Relaxed structures: Zr10Si7

In Zr10Si7, one Zr atom in 30 (site 1 of 3) was replaced by Ti, Hf or W. All runs used one cell of 51 atoms, in which the atoms and the lattice relaxed.

Zr10Si7 (P-31m), relaxed in r2SCAN+rVV10:
{"group": "P-31m", "cell": {"a": 8.084, "c": 5.652}, "sites": [["Si", "1a", 0, 0, 0], ["Si", "6k", 0, 0.3895, 0.7535], ["Zr", "2c", "1/3", "2/3", 0], ["Zr", "2d", "1/3", "2/3", 0.5], ["Zr", "6k", 0, 0.2637, 0.2588]]}

Zr10Si7 (P-31m), relaxed in HSE12s:
{"group": "P-31m", "cell": {"a": 8.069, "c": 5.651}, "sites": [["Si", "1a", 0, 0, 0], ["Si", "6k", 0, 0.3902, 0.7531], ["Zr", "2c", "1/3", "2/3", 0], ["Zr", "2d", "1/3", "2/3", 0.5], ["Zr", "6k", 0, 0.2634, 0.2577]]}

Zr10Si7 (P-31m), relaxed in HSE06:
{"group": "P-31m", "cell": {"a": 8.072, "c": 5.648}, "sites": [["Si", "1a", 0, 0, 0], ["Si", "6k", 0, 0.39, 0.7534], ["Zr", "2c", "1/3", "2/3", 0], ["Zr", "2d", "1/3", "2/3", 0.5], ["Zr", "6k", 0, 0.2636, 0.2578]]}

Ti substituting for Zr (site 1 of 3) in Zr10Si7 (P-31m), 1 in 30, relaxed in r2SCAN:
{"group": "R32", "cell": {"a": 14.009, "c": 16.935}, "sites": [["Si", "9d", 0, 0.6656, 0], ["Si", "18f", 0.072, 0.2009, 0.0792], ["Si", "18f", 0.074, 0.2034, 0.7494], ["Si", "18f", 0.0741, 0.2035, 0.4157], ["Ti", "3a", 0, 0, 0], ["Zr", "3b", 0, 0, 0.5], ["Zr", "6c", 0, 0, 0.1639], ["Zr", "6c", 0, 0, 0.3327], ["Zr", "9d", 0, 0.3337, 0], ["Zr", "9e", 0, 0.3339, 0.5], ["Zr", "18f", 0.0871, 0.8423, 0.9144], ["Zr", "18f", 0.0873, 0.5779, 0.2477], ["Zr", "18f", 0.0879, 0.8429, 0.2463]]}

Ti substituting for Zr (site 1 of 3) in Zr10Si7 (P-31m), 1 in 30, relaxed in PBEsol:
{"group": "R32", "cell": {"a": 13.893, "c": 16.751}, "sites": [["Si", "9e", 0, 0.6655, 0.5], ["Si", "18f", 0.0723, 0.201, 0.5785], ["Si", "18f", 0.0744, 0.2036, 0.2488], ["Si", "18f", 0.0745, 0.2037, 0.9151], ["Ti", "3b", 0, 0, 0.5], ["Zr", "3a", 0, 0, 0], ["Zr", "6c", 0, 0, 0.1673], ["Zr", "6c", 0, 0, 0.3359], ["Zr", "9d", 0, 0.3339, 0], ["Zr", "9e", 0, 0.3337, 0.5], ["Zr", "18f", 0.0871, 0.8423, 0.4134], ["Zr", "18f", 0.0873, 0.5778, 0.7468], ["Zr", "18f", 0.0881, 0.8432, 0.7454]]}

Ti substituting for Zr (site 1 of 3) in Zr10Si7 (P-31m), 1 in 30, relaxed in r2SCAN+rVV10:
{"group": "R32", "cell": {"a": 13.979, "c": 16.891}, "sites": [["Si", "9d", 0, 0.6656, 0], ["Si", "18f", 0.0719, 0.2008, 0.079], ["Si", "18f", 0.074, 0.2033, 0.7493], ["Si", "18f", 0.074, 0.2035, 0.4156], ["Ti", "3a", 0, 0, 0], ["Zr", "3b", 0, 0, 0.5], ["Zr", "6c", 0, 0, 0.164], ["Zr", "6c", 0, 0, 0.3327], ["Zr", "9d", 0, 0.3337, 0], ["Zr", "9e", 0, 0.3339, 0.5], ["Zr", "18f", 0.087, 0.8421, 0.9141], ["Zr", "18f", 0.0873, 0.578, 0.2474], ["Zr", "18f", 0.0879, 0.8429, 0.246]]}

Ti substituting for Zr (site 1 of 3) in Zr10Si7 (P-31m), 1 in 30, relaxed in HSE06:
{"group": "R32", "cell": {"a": 13.959, "c": 16.879}, "sites": [["Si", "9d", 0, 0.6657, 0], ["Si", "18f", 0.0717, 0.2008, 0.0792], ["Si", "18f", 0.0735, 0.2031, 0.7494], ["Si", "18f", 0.0736, 0.2033, 0.4156], ["Ti", "3a", 0, 0, 0], ["Zr", "3b", 0, 0, 0.5], ["Zr", "6c", 0, 0, 0.1638], ["Zr", "6c", 0, 0, 0.3326], ["Zr", "9d", 0, 0.3337, 0], ["Zr", "9e", 0, 0.3338, 0.5], ["Zr", "18f", 0.0871, 0.8422, 0.9145], ["Zr", "18f", 0.0873, 0.578, 0.2478], ["Zr", "18f", 0.0878, 0.8427, 0.2464]]}

Hf substituting for Zr (site 1 of 3) in Zr10Si7 (P-31m), 1 in 30, relaxed in r2SCAN:
{"group": "R32", "cell": {"a": 14.024, "c": 16.989}, "sites": [["Hf", "3b", 0, 0, 0.5], ["Si", "9e", 0, 0.6663, 0.5], ["Si", "18f", 0.0731, 0.2026, 0.5815], ["Si", "18f", 0.0738, 0.2036, 0.9157], ["Si", "18f", 0.074, 0.2036, 0.2489], ["Zr", "3a", 0, 0, 0], ["Zr", "6c", 0, 0, 0.1665], ["Zr", "6c", 0, 0, 0.3331], ["Zr", "9d", 0, 0.3336, 0], ["Zr", "9e", 0, 0.3333, 0.5], ["Zr", "18f", 0.0876, 0.8424, 0.414], ["Zr", "18f", 0.0876, 0.5785, 0.7474], ["Zr", "18f", 0.088, 0.8428, 0.7471]]}

Hf substituting for Zr (site 1 of 3) in Zr10Si7 (P-31m), 1 in 30, relaxed in PBEsol:
{"group": "R32", "cell": {"a": 13.909, "c": 16.806}, "sites": [["Hf", "3b", 0, 0, 0.5], ["Si", "9e", 0, 0.6664, 0.5], ["Si", "18f", 0.0736, 0.2029, 0.5811], ["Si", "18f", 0.0742, 0.2038, 0.9151], ["Si", "18f", 0.0743, 0.2038, 0.2483], ["Zr", "3a", 0, 0, 0], ["Zr", "6c", 0, 0, 0.1665], ["Zr", "6c", 0, 0, 0.3331], ["Zr", "9d", 0, 0.3336, 0], ["Zr", "9e", 0, 0.3333, 0.5], ["Zr", "18f", 0.0877, 0.8425, 0.4132], ["Zr", "18f", 0.0877, 0.5784, 0.7465], ["Zr", "18f", 0.0881, 0.8429, 0.7463]]}

Hf substituting for Zr (site 1 of 3) in Zr10Si7 (P-31m), 1 in 30, relaxed in r2SCAN+rVV10:
{"group": "R32", "cell": {"a": 13.993, "c": 16.947}, "sites": [["Hf", "3b", 0, 0, 0.5], ["Si", "9e", 0, 0.6663, 0.5], ["Si", "18f", 0.073, 0.2025, 0.5814], ["Si", "18f", 0.0738, 0.2036, 0.9156], ["Si", "18f", 0.0739, 0.2036, 0.2488], ["Zr", "3a", 0, 0, 0], ["Zr", "6c", 0, 0, 0.1665], ["Zr", "6c", 0, 0, 0.3331], ["Zr", "9d", 0, 0.3336, 0], ["Zr", "9e", 0, 0.3333, 0.5], ["Zr", "18f", 0.0875, 0.8423, 0.4138], ["Zr", "18f", 0.0876, 0.5785, 0.7471], ["Zr", "18f", 0.088, 0.8427, 0.7468]]}

Hf substituting for Zr (site 1 of 3) in Zr10Si7 (P-31m), 1 in 30, relaxed in HSE06:
{"group": "R32", "cell": {"a": 13.974, "c": 16.939}, "sites": [["Hf", "3b", 0, 0, 0.5], ["Si", "9e", 0, 0.6664, 0.5], ["Si", "18f", 0.0728, 0.2026, 0.5817], ["Si", "18f", 0.0734, 0.2034, 0.9156], ["Si", "18f", 0.0734, 0.2034, 0.2488], ["Zr", "3a", 0, 0, 0], ["Zr", "6c", 0, 0, 0.1665], ["Zr", "6c", 0, 0, 0.333], ["Zr", "9d", 0, 0.3335, 0], ["Zr", "9e", 0, 0.3333, 0.5], ["Zr", "18f", 0.0876, 0.8422, 0.4141], ["Zr", "18f", 0.0876, 0.5786, 0.7474], ["Zr", "18f", 0.0879, 0.8426, 0.7472]]}

W substituting for Zr (site 1 of 3) in Zr10Si7 (P-31m), 1 in 30, relaxed in r2SCAN:
{"group": "R32", "cell": {"a": 13.983, "c": 16.92}, "sites": [["Si", "9d", 0, 0.6653, 0], ["Si", "18f", 0.0708, 0.1998, 0.077], ["Si", "18f", 0.0741, 0.2031, 0.7496], ["Si", "18f", 0.0744, 0.2038, 0.4165], ["W", "3a", 0, 0, 0], ["Zr", "3b", 0, 0, 0.5], ["Zr", "6c", 0, 0, 0.1632], ["Zr", "6c", 0, 0, 0.3332], ["Zr", "9d", 0, 0.3344, 0], ["Zr", "9e", 0, 0.3351, 0.5], ["Zr", "18f", 0.0864, 0.8421, 0.9144], ["Zr", "18f", 0.0869, 0.5774, 0.2478], ["Zr", "18f", 0.0875, 0.8431, 0.2452]]}

W substituting for Zr (site 1 of 3) in Zr10Si7 (P-31m), 1 in 30, relaxed in PBEsol:
{"group": "R32", "cell": {"a": 13.868, "c": 16.745}, "sites": [["Si", "9e", 0, 0.6652, 0.5], ["Si", "18f", 0.0713, 0.2, 0.5768], ["Si", "18f", 0.0745, 0.2033, 0.2489], ["Si", "18f", 0.0749, 0.2041, 0.9158], ["W", "3b", 0, 0, 0.5], ["Zr", "3a", 0, 0, 0], ["Zr", "6c", 0, 0, "1/6"], ["Zr", "6c", 0, 0, 0.3363], ["Zr", "9d", 0, 0.335, 0], ["Zr", "9e", 0, 0.3344, 0.5], ["Zr", "18f", 0.0866, 0.8423, 0.4136], ["Zr", "18f", 0.0869, 0.5773, 0.747], ["Zr", "18f", 0.0876, 0.8433, 0.7445]]}

W substituting for Zr (site 1 of 3) in Zr10Si7 (P-31m), 1 in 30, relaxed in r2SCAN+rVV10:
{"group": "R32", "cell": {"a": 13.956, "c": 16.871}, "sites": [["Si", "9e", 0, 0.6653, 0.5], ["Si", "18f", 0.0709, 0.1998, 0.5769], ["Si", "18f", 0.0741, 0.203, 0.2493], ["Si", "18f", 0.0744, 0.2038, 0.9163], ["W", "3b", 0, 0, 0.5], ["Zr", "3a", 0, 0, 0], ["Zr", "6c", 0, 0, 0.1667], ["Zr", "6c", 0, 0, 0.3366], ["Zr", "9d", 0, 0.3352, 0], ["Zr", "9e", 0, 0.3344, 0.5], ["Zr", "18f", 0.0864, 0.8421, 0.4142], ["Zr", "18f", 0.0869, 0.5775, 0.7476], ["Zr", "18f", 0.0875, 0.843, 0.7451]]}

W substituting for Zr (site 1 of 3) in Zr10Si7 (P-31m), 1 in 30, relaxed in HSE12s:
{"group": "R32", "cell": {"a": 13.925, "c": 16.877}, "sites": [["Si", "9e", 0, 0.6654, 0.5], ["Si", "18f", 0.0707, 0.2, 0.5773], ["Si", "18f", 0.0735, 0.2027, 0.2496], ["Si", "18f", 0.0738, 0.2035, 0.9165], ["W", "3b", 0, 0, 0.5], ["Zr", "3a", 0, 0, 0], ["Zr", "6c", 0, 0, 0.1668], ["Zr", "6c", 0, 0, 0.3371], ["Zr", "9d", 0, 0.3352, 0], ["Zr", "9e", 0, 0.3344, 0.5], ["Zr", "18f", 0.0865, 0.842, 0.4145], ["Zr", "18f", 0.0869, 0.5777, 0.7478], ["Zr", "18f", 0.0873, 0.8427, 0.7453]]}

W substituting for Zr (site 1 of 3) in Zr10Si7 (P-31m), 1 in 30, relaxed in HSE06:
{"group": "R32", "cell": {"a": 13.929, "c": 16.871}, "sites": [["Si", "9e", 0, 0.6654, 0.5], ["Si", "18f", 0.0708, 0.2, 0.5772], ["Si", "18f", 0.0736, 0.2027, 0.2495], ["Si", "18f", 0.0739, 0.2036, 0.9164], ["W", "3b", 0, 0, 0.5], ["Zr", "3a", 0, 0, 0], ["Zr", "6c", 0, 0, 0.1668], ["Zr", "6c", 0, 0, 0.3369], ["Zr", "9d", 0, 0.3352, 0], ["Zr", "9e", 0, 0.3343, 0.5], ["Zr", "18f", 0.0865, 0.842, 0.4144], ["Zr", "18f", 0.0869, 0.5776, 0.7478], ["Zr", "18f", 0.0873, 0.8428, 0.7452]]}
